Relaxed point defects in Al2MgGeP4 (Pmn21)

Each is one defect in a periodic cell, named by the atoms that it adds and removes. Nearby atoms may have rearranged, and its site needn't be the most stable one. Unless it was free, the lattice is the bulk crystal's, which may come from another functional.

One P vacancy (Al16Ge8Mg8P31, charge +3), relaxed in r2SCAN:
63
Lattice="7.905 6.7189 -6.4151 7.905 -6.7189 -6.4151 -7.905 6.7189 -6.4151" pbc="T T T"
P 7.905 5.659 -16.728
Al 5.932 4.523 -16.034
Al 9.878 4.523 -16.034
P 7.905 1.355 -13.711
P 2.118 4.42 -13.662
P 5.835 4.453 -13.674
P 9.975 4.453 -13.674
P 2.078 11.191 -13.68
P 3.961 1.046 -13.497
P 11.849 1.047 -13.497
P 3.957 7.776 -13.52
Al 1.995 2.212 -12.867
Ge 3.97 5.54 -12.864
Mg 7.905 5.633 -12.853
Al 2.004 8.985 -12.893
Al 5.874 2.264 -12.812
Al 9.936 2.265 -12.812
P 3.96 -1.321 -10.508
P 11.849 -1.321 -10.509
P -1.847 2.192 -10.492
P 1.849 2.191 -10.493
P 6.02 2.292 -10.452
P 9.789 2.291 -10.453
P 4.003 5.473 -10.523
P -1.927 8.997 -10.499
P 1.928 8.997 -10.499
P 7.905 -1.038 -10.303
P 7.905 5.69 -10.33
Mg 3.979 1.031 -9.653
Mg 11.831 1.031 -9.655
Ge 7.904 1.221 -9.651
Al 5.939 -2.256 -9.635
Al 9.871 -2.256 -9.635
Ge 0.001 1.144 -9.556
Al 5.989 4.507 -9.635
Al 9.821 4.507 -9.636
Mg -3.976 7.815 -9.583
Mg 3.977 7.815 -9.583
Al -2.478 4.124 -9.484
Al 2.479 4.122 -9.484
Ge 0.001 8.463 -9.516
P 7.905 -5.42 -7.298
P 0 1.298 -7.255
P 7.905 1.352 -7.307
P 5.828 4.472 -7.265
P 5.787 -2.299 -7.247
P -2.085 4.439 -7.239
P 2.085 4.44 -7.239
P 3.948 1.057 -7.104
Mg 7.905 -1.088 -6.997
Al 5.911 -4.507 -6.451
Al 5.902 2.266 -6.478
Mg 0 5.637 -6.464
Ge 3.936 -1.179 -6.449
Al -1.993 2.216 -6.387
Al 1.993 2.216 -6.387
Ge -3.969 5.542 -6.412
Ge 3.97 5.542 -6.414
Mg 7.905 5.648 -6.441
P 3.901 -1.246 -4.108
P -1.873 2.263 -4.028
P 1.874 2.263 -4.029
Ge 0.001 1.185 -3.209

One P vacancy (Al16Ge8Mg8P31, charge +1), loosely relaxed in r2SCAN:
63
Lattice="7.905 6.7189 -6.4151 7.905 -6.7189 -6.4151 -7.905 6.7189 -6.4151" pbc="T T T"
P 7.963 5.749 -16.668
Mg 4.042 7.812 -16.077
Al 5.992 4.547 -16.029
Al 9.847 4.459 -16.05
P 7.921 1.304 -13.697
Al 2.068 2.233 -13.742
P 5.82 4.449 -13.657
P 9.976 4.428 -13.67
P 2.037 4.534 -13.678
P 2.048 11.157 -13.676
P 4.024 1.026 -13.52
P 11.892 1.063 -13.479
P 3.957 7.76 -13.52
Mg 7.911 5.658 -12.901
Al 9.915 2.235 -12.815
Al 5.942 2.261 -12.815
Ge 3.953 5.534 -12.844
Al 1.993 8.944 -12.845
Mg 0.015 12.338 -12.77
P 3.908 -1.256 -10.503
P 11.861 -1.313 -10.484
P 3.898 5.318 -10.497
P -1.83 9.034 -10.463
P 1.895 8.959 -10.464
P -1.696 2.25 -10.423
P 5.951 2.246 -10.434
P 9.771 2.244 -10.439
P 7.874 5.636 -10.356
P 7.849 -1.047 -10.333
P -0.035 5.642 -10.291
Mg -3.861 7.765 -9.679
Al 5.9 -2.231 -9.628
Al 9.82 -2.151 -9.641
Mg 3.77 1.121 -9.634
Ge 7.867 1.174 -9.619
Ge 0.388 1.362 -9.606
Al -1.996 4.434 -9.623
Al 5.941 4.46 -9.611
Al 9.835 4.467 -9.639
Mg 3.934 7.753 -9.607
Ge 0.016 7.916 -9.616
Al 1.916 4.611 -9.489
P 7.879 -5.469 -7.32
P 5.813 -2.267 -7.257
P 7.896 1.292 -7.287
P 0.036 1.339 -7.235
P -2.111 4.435 -7.249
P 2.079 4.434 -7.161
P 5.841 4.463 -7.238
P 3.924 1.069 -7.076
Mg -0.047 5.643 -6.452
Al 5.948 -4.449 -6.366
Ge 3.932 -1.194 -6.434
Mg 7.847 -1.072 -6.415
Al -1.991 2.23 -6.422
Al 5.915 2.25 -6.428
Ge -3.989 5.502 -6.426
Ge 3.981 5.549 -6.394
Al 1.991 2.22 -6.289
P 3.932 -1.324 -4.097
P -1.94 2.267 -4.051
P 1.849 2.265 -3.867
Ge -0.101 1.134 -3.23

One P vacancy (Al16Ge8Mg8P31, charge -1), loosely relaxed in r2SCAN:
63
Lattice="7.905 6.7189 -6.4151 7.905 -6.7189 -6.4151 -7.905 6.7189 -6.4151" pbc="T T T"
P 7.905 5.577 -16.807
Al 5.973 4.459 -16.071
Al 9.839 4.461 -16.072
P 7.907 1.304 -13.725
P 2.095 4.446 -13.658
P 5.909 4.554 -13.668
P 9.903 4.554 -13.669
P 2.106 11.18 -13.697
P 3.998 1.067 -13.512
P 11.813 1.065 -13.516
P 4.039 7.781 -13.522
Mg 7.906 6.096 -12.985
Al 2.036 8.974 -12.851
Al 2.009 2.228 -12.808
Al 5.951 2.307 -12.849
Al 9.863 2.308 -12.85
Ge 3.972 5.544 -12.844
P 3.953 -1.312 -10.503
P 11.859 -1.313 -10.501
P -1.847 2.223 -10.474
P 1.842 2.219 -10.468
P 6.03 2.275 -10.465
P 9.78 2.275 -10.465
P 3.942 5.406 -10.503
P -1.894 8.959 -10.473
P 1.895 8.96 -10.473
P 7.906 5.697 -10.389
P 7.906 -1.046 -10.314
P 0.001 5.641 -10.31
Mg 3.924 1.094 -9.673
Mg 11.886 1.094 -9.674
Al -1.954 4.407 -9.654
Al 1.955 4.405 -9.652
Al 5.956 4.498 -9.664
Al 9.856 4.498 -9.665
Ge 0.001 7.886 -9.656
Al 5.944 -2.222 -9.615
Al 9.868 -2.222 -9.614
Ge 7.905 1.193 -9.632
Mg 3.949 7.775 -9.635
Ge -0.006 1.068 -9.413
P 7.904 -5.425 -7.258
P 7.907 1.304 -7.288
P -2.019 4.364 -7.257
P 2.02 4.362 -7.256
P 5.802 4.462 -7.282
P 5.815 -2.272 -7.244
P 3.87 1.06 -7.106
Mg 0.001 5.642 -6.453
Mg 7.906 5.614 -6.46
Al 5.894 -4.489 -6.398
Ge 3.936 -1.177 -6.431
Mg 7.908 -1.089 -6.434
Al 5.872 2.254 -6.437
Ge -3.896 5.512 -6.429
Ge 3.898 5.51 -6.427
Al -1.859 2.181 -6.318
Al 1.862 2.18 -6.317
P 3.964 -1.311 -4.089
P -1.879 2.277 -3.973
P 1.883 2.278 -3.973
Mg 3.958 1.057 -3.217
Ge 0.002 1.178 -3.158

One P vacancy (Al16Ge8Mg8P31, charge +2, atomic moments summing to 0.5 μB), relaxed in r2SCAN:
63
Lattice="7.905 6.7189 -6.4151 7.905 -6.7189 -6.4151 -7.905 6.7189 -6.4151" pbc="T T T"
P 7.905 5.676 -16.733
Al 5.955 4.496 -16.045
Al 9.855 4.496 -16.045
P 7.905 1.316 -13.729
P 2.117 4.434 -13.653
P 5.843 4.448 -13.679
P 9.967 4.448 -13.679
P 2.086 11.178 -13.676
P 3.961 1.056 -13.508
P 11.85 1.056 -13.508
P 3.962 7.774 -13.532
Al 1.997 2.22 -12.865
Ge 3.985 5.541 -12.863
Mg 7.905 5.631 -12.853
Al 5.912 2.246 -12.84
Al 9.898 2.246 -12.841
Al 2.02 8.977 -12.84
P 3.948 -1.312 -10.503
P 11.862 -1.312 -10.503
P -1.847 2.222 -10.488
P 1.848 2.221 -10.488
P 6.024 2.293 -10.469
P 9.786 2.293 -10.469
P 4.01 5.485 -10.518
P -1.895 9.014 -10.48
P 1.896 9.014 -10.48
P 7.905 -1.036 -10.269
P 7.905 5.691 -10.323
Mg 3.98 1.048 -9.661
Mg 11.831 1.049 -9.662
Al 5.931 -2.242 -9.627
Al 9.879 -2.241 -9.627
Ge 0 1.156 -9.563
Ge 7.905 1.23 -9.637
Al 5.985 4.5 -9.629
Al 9.825 4.5 -9.629
Mg -3.945 7.851 -9.614
Mg 3.945 7.852 -9.614
Ge 0 7.994 -9.647
Al -2.439 4.178 -9.486
Al 2.439 4.177 -9.487
P 7.905 -5.422 -7.293
P 0 1.303 -7.256
P 7.905 1.38 -7.297
P 5.819 4.459 -7.26
P 5.788 -2.285 -7.238
P -2.076 4.452 -7.227
P 2.076 4.452 -7.227
P 3.943 1.056 -7.116
Mg 7.905 -1.056 -6.952
Al 5.908 -4.499 -6.45
Ge 3.92 -1.178 -6.447
Al -1.995 2.223 -6.391
Al 1.996 2.224 -6.391
Al 5.885 2.259 -6.425
Ge -3.971 5.552 -6.411
Ge 3.971 5.552 -6.412
Mg 7.905 5.634 -6.445
Mg 0 5.676 -6.422
P 3.894 -1.233 -4.103
P -1.871 2.275 -4.028
P 1.872 2.275 -4.028
Ge 0.001 1.191 -3.206

One Mg vacancy (Al16Ge8Mg7P32, charge -2), relaxed in r2SCAN:
63
Lattice="7.905 6.7189 -6.4151 7.905 -6.7189 -6.4151 -7.905 6.7189 -6.4151" pbc="T T T"
P 7.91 5.667 -16.726
Al 5.949 4.461 -16.047
Al 9.871 4.461 -16.048
P 7.91 1.306 -13.707
P 5.837 4.455 -13.669
P 9.984 4.455 -13.67
P 2.083 11.149 -13.662
P 1.953 4.542 -13.609
P 3.945 1.061 -13.519
P 11.874 1.063 -13.518
P 3.954 7.76 -13.509
Al 1.994 2.326 -12.869
Ge 3.903 5.497 -12.867
Mg 7.911 5.64 -12.855
Al 1.942 8.91 -12.862
Al 5.916 2.242 -12.84
Al 9.903 2.242 -12.84
P 3.968 -1.312 -10.488
P 11.852 -1.312 -10.489
P -1.876 2.278 -10.472
P 1.886 2.278 -10.472
P 6.041 2.26 -10.46
P 9.78 2.26 -10.46
P 3.95 5.409 -10.513
P 0.005 5.671 -10.451
P -1.854 8.976 -10.471
P 1.864 8.976 -10.471
P 7.911 -1.047 -10.33
P 7.911 5.664 -10.304
Al -1.896 4.516 -9.666
Al 1.906 4.516 -9.667
Mg 3.952 7.797 -9.658
Al 5.97 -2.228 -9.552
Al 9.851 -2.228 -9.552
Mg 3.954 1.082 -9.64
Mg 11.867 1.082 -9.639
Ge 0.005 1.199 -9.644
Ge 7.91 1.18 -9.564
Al 5.938 4.469 -9.629
Al 9.883 4.469 -9.629
Ge 0.005 7.83 -9.642
P 7.91 -5.414 -7.287
P 7.91 1.158 -7.259
P 0.004 1.308 -7.296
P -2.074 4.453 -7.271
P 2.084 4.452 -7.271
P 5.961 -2.176 -7.194
P 5.831 4.431 -7.247
P 3.96 1.041 -7.094
Al 5.923 -4.392 -6.454
Ge 4.012 -1.222 -6.452
Mg 7.91 5.634 -6.45
Al -2 2.246 -6.425
Al 2.009 2.246 -6.424
Al 5.973 2.192 -6.447
Ge -3.946 5.535 -6.418
Ge 3.955 5.536 -6.418
Mg 0.005 5.64 -6.448
P 3.965 -1.31 -4.097
P -1.87 2.284 -4.042
P 1.881 2.284 -4.041
Mg 3.964 1.078 -3.244
Ge 0.006 1.191 -3.21

One Mg vacancy (Al16Ge8Mg7P32, charge -1, atomic moments summing to 0.5 μB), relaxed in r2SCAN:
63
Lattice="7.905 6.7189 -6.4151 7.905 -6.7189 -6.4151 -7.905 6.7189 -6.4151" pbc="T T T"
P 7.91 5.672 -16.719
Al 5.955 4.464 -16.043
Al 9.866 4.464 -16.043
P 7.91 1.304 -13.7
P 5.84 4.439 -13.666
P 9.98 4.439 -13.666
P 2.057 11.122 -13.668
P 1.952 4.584 -13.616
P 3.912 1.065 -13.515
P 11.907 1.064 -13.516
P 3.991 7.745 -13.517
Al 1.968 2.346 -12.857
Ge 3.924 5.489 -12.859
Mg 7.91 5.639 -12.855
Al 5.904 2.224 -12.846
Al 9.916 2.224 -12.846
Al 2.031 8.889 -12.812
P 3.956 -1.314 -10.493
P 11.864 -1.315 -10.493
P -1.871 2.289 -10.47
P 1.881 2.289 -10.469
P 6.029 2.253 -10.461
P 9.793 2.254 -10.461
P 3.957 5.404 -10.511
P 0.005 5.676 -10.46
P -1.858 8.967 -10.445
P 1.868 8.967 -10.445
P 7.91 -1.083 -10.337
P 7.91 5.671 -10.305
Ge 7.911 1.146 -9.661
Al -1.901 4.524 -9.666
Al 1.91 4.524 -9.667
Mg 3.964 7.79 -9.65
Al 5.949 -2.231 -9.558
Al 9.87 -2.231 -9.559
Mg 3.936 1.078 -9.649
Mg 11.884 1.078 -9.648
Ge 0.005 1.206 -9.64
Al 5.948 4.468 -9.636
Al 9.873 4.469 -9.637
Ge 0.005 7.821 -9.628
P 7.909 -5.41 -7.286
P 0.005 1.309 -7.294
P 7.91 1.281 -7.318
P 5.859 4.403 -7.252
P -2.086 4.466 -7.272
P 2.096 4.465 -7.273
P 5.965 -2.135 -7.199
P 3.925 1.026 -7.103
Mg 0.005 5.637 -6.462
Al 5.945 -4.372 -6.443
Ge 3.993 -1.23 -6.446
Al 5.884 2.169 -6.397
Al -1.985 2.26 -6.422
Al 1.995 2.26 -6.422
Ge -3.969 5.525 -6.417
Ge 3.979 5.525 -6.417
Mg 7.911 5.642 -6.434
P 3.957 -1.314 -4.097
P -1.872 2.286 -4.04
P 1.881 2.285 -4.04
Mg 3.951 1.071 -3.235
Ge 0.005 1.197 -3.208

One Al vacancy (Al15Ge8Mg8P32, charge -3), relaxed in r2SCAN:
63
Lattice="7.905 6.7189 -6.4151 7.905 -6.7189 -6.4151 -7.905 6.7189 -6.4151" pbc="T T T"
P 7.91 5.708 -16.726
Al 9.863 4.499 -16.068
Al 5.969 4.486 -16.04
P 7.919 1.311 -13.709
P 5.833 4.431 -13.665
P 9.992 4.459 -13.676
P 2.108 11.208 -13.655
P 2.128 4.242 -13.628
P 11.842 1.046 -13.524
P 3.955 7.789 -13.506
P 3.893 1.067 -13.422
Al 5.857 2.174 -12.876
Mg 0.123 5.524 -12.895
Ge 3.878 5.493 -12.904
Al 1.998 8.985 -12.857
Al 9.905 2.245 -12.839
Mg 7.893 5.61 -12.834
P 1.798 2.286 -10.602
P 3.964 -1.303 -10.517
P 11.856 -1.312 -10.483
P -1.895 2.249 -10.479
P 6.021 2.264 -10.471
P 9.775 2.272 -10.455
P 3.942 5.401 -10.527
P -1.912 8.983 -10.462
P 1.86 8.992 -10.468
P 7.907 -1.059 -10.309
P 0.021 5.661 -10.322
P 7.902 5.673 -10.297
Mg 3.836 1.135 -9.773
Al -1.948 4.463 -9.659
Mg 3.94 7.774 -9.664
Al 5.932 -2.24 -9.611
Mg 11.856 1.077 -9.629
Ge 7.885 1.181 -9.618
Ge 0.054 1.255 -9.604
Al 1.964 4.378 -9.645
Al 5.942 4.477 -9.64
Al 9.864 4.494 -9.615
Ge -0.021 7.896 -9.637
Al 9.873 -2.257 -9.526
Mg -4.002 7.836 -9.501
P 7.999 -5.243 -7.29
P -0.008 1.262 -7.251
P 7.906 1.263 -7.271
P -2.019 4.411 -7.28
P 2.097 4.452 -7.251
P 5.828 -2.272 -7.228
P 3.945 1.074 -7.154
P 5.884 4.486 -7.245
Al 5.955 -4.53 -6.472
Ge -3.861 5.59 -6.466
Mg 7.969 5.837 -6.469
Ge 3.964 -1.152 -6.425
Al -1.988 2.233 -6.425
Al 1.981 2.24 -6.409
Al 5.911 2.254 -6.434
Ge 3.97 5.53 -6.41
Mg 0.018 5.639 -6.444
P 3.952 -1.262 -4.075
P -1.908 2.281 -4.061
P 1.836 2.268 -4.045
Ge -0.058 1.207 -3.131

One Al vacancy (Al15Ge8Mg8P32, charge -2, atomic moments summing to 0.5 μB), loosely relaxed in r2SCAN:
63
Lattice="7.905 6.7189 -6.4151 7.905 -6.7189 -6.4151 -7.905 6.7189 -6.4151" pbc="T T T"
P 7.906 5.717 -16.725
Al 9.854 4.506 -16.064
Al 5.975 4.487 -16.046
P 7.94 1.288 -13.7
P 2.089 4.308 -13.663
P 5.857 4.432 -13.665
P 9.983 4.466 -13.673
P 2.075 11.203 -13.652
P 11.854 1.046 -13.518
P 3.984 1.09 -13.519
P 3.933 7.746 -13.519
Ge 3.926 5.462 -12.858
Al 5.92 2.197 -12.85
Al 9.915 2.249 -12.835
Mg 0.039 5.522 -12.837
Mg 7.9 5.648 -12.835
Al 1.991 8.973 -12.842
P 1.821 2.28 -10.628
P 3.951 -1.277 -10.505
P 11.864 -1.313 -10.489
P -1.887 2.255 -10.473
P 6.027 2.256 -10.455
P 9.778 2.274 -10.452
P 3.944 5.386 -10.501
P -1.888 8.988 -10.464
P 1.869 8.994 -10.458
P 7.915 -1.07 -10.292
P 0.015 5.652 -10.289
P 7.897 5.681 -10.296
Mg 3.845 1.148 -9.723
Mg 3.939 7.772 -9.653
Al 9.885 -2.298 -9.606
Al 5.924 -2.24 -9.622
Mg 11.86 1.077 -9.644
Ge 7.9 1.175 -9.614
Ge 0.064 1.264 -9.62
Al 1.963 4.362 -9.636
Al -1.965 4.466 -9.647
Al 5.953 4.472 -9.628
Al 9.854 4.495 -9.615
Ge -0.009 7.894 -9.629
P 8.037 -5.21 -7.292
P 7.915 1.242 -7.267
P -0.022 1.298 -7.271
P -2.088 4.435 -7.264
P 5.806 -2.285 -7.243
P 2.094 4.451 -7.249
P 5.889 4.489 -7.238
P 3.95 1.078 -7.136
Al 5.964 -4.531 -6.464
Mg 7.957 5.848 -6.46
Ge 3.955 -1.155 -6.427
Al -2.016 2.225 -6.421
Al 1.979 2.241 -6.427
Al 5.924 2.25 -6.431
Ge 3.969 5.528 -6.416
Ge -3.93 5.604 -6.439
Mg 0.003 5.615 -6.439
P 3.944 -1.28 -4.084
P 1.831 2.235 -4.069
P -1.918 2.279 -4.06
Mg 3.919 1.105 -3.182
Ge -0.066 1.208 -3.135

One Ge vacancy (Al16Ge7Mg8P32, charge -4), relaxed in r2SCAN:
63
Lattice="7.905 6.7189 -6.4151 7.905 -6.7189 -6.4151 -7.905 6.7189 -6.4151" pbc="T T T"
P 7.907 5.694 -16.588
Al 6.068 4.444 -16.103
Al 9.747 4.444 -16.102
Mg 4.103 7.859 -16.111
P 7.907 1.298 -13.716
P 5.835 4.442 -13.689
P 9.978 4.442 -13.689
P 2.085 4.48 -13.68
P 2.039 11.188 -13.666
P 3.952 1.048 -13.513
P 11.862 1.048 -13.513
P 4.004 7.79 -13.523
Mg 7.907 5.808 -13.012
Al 2.024 8.953 -12.852
Al 5.905 2.246 -12.833
Al 9.909 2.246 -12.832
Mg 0.002 5.617 -12.803
Ge 3.974 5.55 -12.838
Al 2.021 2.293 -12.724
Mg 0.002 12.41 -12.644
P 3.906 -1.305 -10.494
P 11.908 -1.305 -10.494
P -1.762 2.228 -10.472
P 1.767 2.229 -10.471
P 3.989 5.457 -10.49
P -1.909 8.918 -10.477
P 1.913 8.919 -10.477
P 6.011 2.249 -10.445
P 9.802 2.247 -10.443
P 7.907 5.684 -10.369
P 7.907 -1.05 -10.345
P 0.002 5.62 -10.265
Mg 3.807 1.14 -9.696
Al -2.008 4.346 -9.706
Al 2.012 4.347 -9.707
Ge 0.003 7.865 -9.664
Al 5.918 -2.21 -9.634
Al 9.897 -2.21 -9.635
Ge 7.906 1.183 -9.636
Al 5.972 4.488 -9.643
Al 9.843 4.488 -9.645
Mg 3.983 7.801 -9.625
P 0.001 1.398 -7.421
P 7.906 -5.384 -7.255
P 5.824 -2.238 -7.264
P 7.907 1.288 -7.289
P -2.101 4.419 -7.282
P 2.104 4.419 -7.282
P 5.869 4.47 -7.25
P 3.905 1.071 -7.108
Mg 0.002 5.593 -6.512
Ge 3.935 -1.169 -6.422
Al -1.862 2.21 -6.395
Al 1.866 2.21 -6.395
Al 5.885 2.235 -6.438
Ge -3.948 5.521 -6.422
Ge 3.95 5.521 -6.422
Al 5.887 -4.426 -6.309
P 3.921 -1.262 -4.075
P -1.875 2.301 -4.008
P 1.879 2.3 -4.008
Mg 3.926 1.082 -3.21
Ge 0.002 1.197 -3.164

One Ge vacancy (Al16Ge7Mg8P32, charge -2), loosely relaxed in r2SCAN:
63
Lattice="7.905 6.7189 -6.4151 7.905 -6.7189 -6.4151 -7.905 6.7189 -6.4151" pbc="T T T"
P 7.906 5.637 -16.58
Al 6.024 4.414 -16.088
Al 9.79 4.415 -16.088
Mg 4.356 7.808 -16.087
P 7.906 1.318 -13.685
P 5.826 4.431 -13.675
P 9.989 4.432 -13.675
P 2.056 4.502 -13.695
P 2.044 11.183 -13.677
P 4.019 7.785 -13.534
P 3.887 1.108 -13.427
P 11.926 1.109 -13.428
Mg 7.907 5.822 -13.107
Ge 3.964 5.535 -12.855
Al 2.034 8.956 -12.864
Al 1.855 2.313 -12.83
Al 5.9 2.257 -12.791
Al 9.913 2.257 -12.791
Mg 0.002 5.676 -12.827
Mg 0.001 12.314 -12.643
P 3.902 -1.289 -10.495
P 11.912 -1.289 -10.495
P -1.165 2.34 -10.527
P 1.17 2.342 -10.527
P 3.917 5.32 -10.504
P -1.938 8.915 -10.476
P 1.943 8.917 -10.475
P 7.907 -1.073 -10.351
P 5.949 2.211 -10.407
P 9.864 2.211 -10.407
P 7.908 5.66 -10.442
P 0.001 5.761 -10.293
Mg 3.551 1.09 -9.671
Al 5.973 4.458 -9.652
Al 9.842 4.458 -9.652
Al 5.922 -2.22 -9.648
Al 9.891 -2.22 -9.649
Ge 7.907 1.156 -9.629
Al -1.852 4.455 -9.639
Al 1.857 4.457 -9.64
Mg -3.965 7.716 -9.576
Mg 3.969 7.717 -9.576
Ge 0.002 7.966 -9.627
P 0.002 1.478 -7.411
P 7.907 -5.512 -7.344
P 5.852 -2.217 -7.279
P 7.907 1.319 -7.293
P -2.113 4.44 -7.254
P 2.118 4.44 -7.254
P 5.863 4.465 -7.262
P 3.89 1.066 -7.119
Mg 0.002 5.613 -6.501
Al 6.054 -4.406 -6.415
Ge 3.945 -1.183 -6.439
Al -1.887 2.225 -6.366
Al 1.891 2.226 -6.366
Al 5.876 2.238 -6.45
Ge -3.982 5.551 -6.418
Ge 3.985 5.552 -6.418
P 3.993 -1.4 -4.088
P -1.903 2.26 -3.994
P 1.908 2.26 -3.993
Ge 0.002 1.158 -3.243

One Ge vacancy (Al16Ge7Mg8P32, charge -3, atomic moments summing to 0.5 μB), relaxed in r2SCAN:
63
Lattice="7.905 6.7189 -6.4151 7.905 -6.7189 -6.4151 -7.905 6.7189 -6.4151" pbc="T T T"
P 7.906 5.652 -16.599
Al 6.053 4.423 -16.098
Al 9.76 4.424 -16.099
Mg 4.231 7.84 -16.101
P 7.907 1.306 -13.702
P 5.831 4.437 -13.686
P 9.983 4.437 -13.687
P 2.073 4.498 -13.689
P 2.047 11.184 -13.669
P 3.926 1.068 -13.475
P 11.888 1.069 -13.476
P 4.012 7.79 -13.526
Mg 7.907 5.802 -13.045
Al 2.029 8.953 -12.856
Al 1.953 2.306 -12.786
Al 5.903 2.251 -12.819
Al 9.911 2.251 -12.819
Ge 3.972 5.545 -12.846
Mg 0.002 5.648 -12.811
Mg 0.002 12.364 -12.655
P 3.897 -1.297 -10.494
P 11.918 -1.298 -10.494
P -1.538 2.279 -10.5
P 1.543 2.279 -10.5
P 3.964 5.396 -10.497
P -1.931 8.91 -10.477
P 1.934 8.911 -10.476
P 5.98 2.233 -10.432
P 9.834 2.233 -10.431
P 7.907 5.669 -10.395
P 7.907 -1.059 -10.339
P 0.002 5.693 -10.271
Mg 3.678 1.122 -9.686
Al -1.939 4.408 -9.675
Al 1.943 4.408 -9.676
Al 5.915 -2.21 -9.641
Al 9.899 -2.209 -9.641
Ge 7.907 1.173 -9.633
Al 5.974 4.473 -9.644
Al 9.84 4.473 -9.644
Mg 3.982 7.76 -9.604
Ge 0.002 7.923 -9.647
P 0.001 1.414 -7.392
P 7.907 -5.434 -7.298
P 5.835 -2.221 -7.273
P 7.907 1.303 -7.292
P -2.098 4.428 -7.267
P 2.104 4.428 -7.268
P 5.862 4.464 -7.253
P 3.895 1.071 -7.11
Mg 0.003 5.605 -6.496
Al 5.956 -4.414 -6.371
Ge 3.936 -1.173 -6.43
Al -1.87 2.216 -6.378
Al 1.873 2.216 -6.378
Al 5.88 2.233 -6.441
Ge -3.957 5.529 -6.419
Ge 3.962 5.53 -6.419
P 3.946 -1.323 -4.082
P -1.89 2.288 -3.998
P 1.893 2.288 -3.997
Mg 3.927 1.041 -3.188
Ge 0.002 1.18 -3.206

One Ge vacancy (Al16Ge7Mg8P32, charge -1, atomic moments summing to 0.5 μB), loosely relaxed in r2SCAN:
63
Lattice="7.905 6.7189 -6.4151 7.905 -6.7189 -6.4151 -7.905 6.7189 -6.4151" pbc="T T T"
P 7.907 5.595 -16.599
Mg 4.298 7.833 -16.101
Al 5.951 4.44 -16.016
Al 9.863 4.44 -16.016
P 7.906 1.323 -13.683
P 2.064 4.494 -13.704
P 2.051 11.188 -13.655
P 5.817 4.432 -13.635
P 9.997 4.433 -13.635
P 3.995 7.781 -13.548
P 3.894 1.091 -13.436
P 11.919 1.092 -13.435
Mg 7.907 5.707 -12.918
Al 2.021 8.961 -12.859
Al 5.894 2.242 -12.789
Al 9.919 2.243 -12.789
Al 1.868 2.313 -12.84
Ge 3.949 5.542 -12.847
Mg 0.002 12.391 -12.718
P 3.928 -1.273 -10.492
P 11.886 -1.272 -10.493
P -1.17 2.345 -10.541
P 1.174 2.345 -10.542
P 3.909 5.346 -10.499
P -1.914 8.964 -10.466
P 1.918 8.964 -10.467
P 7.907 -1.06 -10.351
P 5.956 2.226 -10.409
P 9.857 2.225 -10.409
P 7.907 5.646 -10.352
P 0.002 5.772 -10.311
Al 5.937 -2.228 -9.658
Al 9.876 -2.228 -9.658
Mg 3.609 1.114 -9.686
Al -1.851 4.469 -9.654
Al 1.856 4.47 -9.654
Ge 7.906 1.164 -9.621
Al 5.952 4.462 -9.63
Al 9.862 4.461 -9.629
Mg -3.964 7.751 -9.589
Mg 3.968 7.752 -9.589
Ge 0.002 7.973 -9.616
P 7.907 -5.463 -7.374
P 0.002 1.277 -7.413
P 5.845 -2.225 -7.289
P 7.907 1.314 -7.288
P -2.094 4.423 -7.269
P 2.099 4.424 -7.269
P 5.859 4.468 -7.241
P 3.914 1.062 -7.132
Mg 0.002 5.622 -6.496
Al 6.041 -4.406 -6.424
Ge 3.96 -1.176 -6.431
Mg 7.907 -1.055 -6.429
Al -1.899 2.182 -6.436
Al 1.902 2.182 -6.436
Al 5.888 2.242 -6.443
Ge -3.963 5.536 -6.417
Ge 3.969 5.536 -6.418
P 3.999 -1.375 -4.083
P -1.894 2.26 -4.05
P 1.899 2.261 -4.049
Ge 0.003 1.173 -3.269

One interstitial P atom (Al16Ge8Mg8P33, charge +1), loosely relaxed in r2SCAN:
65
Lattice="7.905 6.7189 -6.4151 7.905 -6.7189 -6.4151 -7.905 6.7189 -6.4151" pbc="T T T"
P 7.896 5.641 -16.712
Al 5.91 4.479 -16.043
Al 9.835 4.452 -15.975
Mg 3.959 7.742 -15.995
P 2.022 4.641 -13.778
P 7.895 1.311 -13.678
P 5.786 4.448 -13.668
P 9.974 4.446 -13.613
P 2.043 11.135 -13.649
P 11.823 1.043 -13.548
P 3.941 7.78 -13.474
P 3.85 1.056 -13.214
Al 1.717 2.461 -13.13
Mg 7.875 5.618 -12.861
Al 9.902 2.229 -12.81
Al 5.958 2.285 -12.777
Ge 3.939 5.545 -12.81
Al 1.969 8.943 -12.795
P 3.445 2.186 -11.316
P 1.343 2.564 -10.789
P 3.948 -1.461 -10.458
P 11.842 -1.31 -10.535
P 3.943 5.422 -10.476
P -1.947 2.262 -10.446
P 6.177 2.257 -10.417
P 9.885 2.254 -10.437
P -1.926 8.994 -10.419
P 1.83 8.989 -10.427
P 7.877 -1.036 -10.328
P 7.895 5.611 -10.331
P -0.057 5.722 -10.276
Al 9.832 -2.205 -9.717
Mg 3.93 7.82 -9.663
Al 5.981 -2.292 -9.591
Ge -0.095 1.132 -9.606
Ge 8.03 1.184 -9.594
Al -1.99 4.476 -9.61
Al 5.939 4.461 -9.604
Al 9.866 4.458 -9.611
Al 1.907 4.594 -9.623
Mg -4.004 7.861 -9.571
Ge -0.043 7.935 -9.589
Mg 4.355 0.788 -9.487
P 7.796 -5.484 -7.373
P -0.016 1.292 -7.282
P 7.895 1.309 -7.264
P 2.06 4.437 -7.264
P 5.809 -2.273 -7.211
P 5.815 4.447 -7.237
P -2.088 4.461 -7.241
P 3.938 1.05 -7.06
Al 5.852 -4.494 -6.417
Ge 3.935 -1.179 -6.358
Mg 7.851 -1.047 -6.389
Al 1.977 2.238 -6.42
Al -2.006 2.253 -6.425
Al 5.898 2.251 -6.391
Ge -3.99 5.431 -6.353
Ge 3.941 5.538 -6.445
Mg -0.015 5.648 -6.445
Mg 7.898 5.613 -6.418
P -1.881 2.255 -4.062
P 3.936 -1.248 -4.012
P 1.84 2.261 -4.035
Ge -0.045 1.122 -3.276
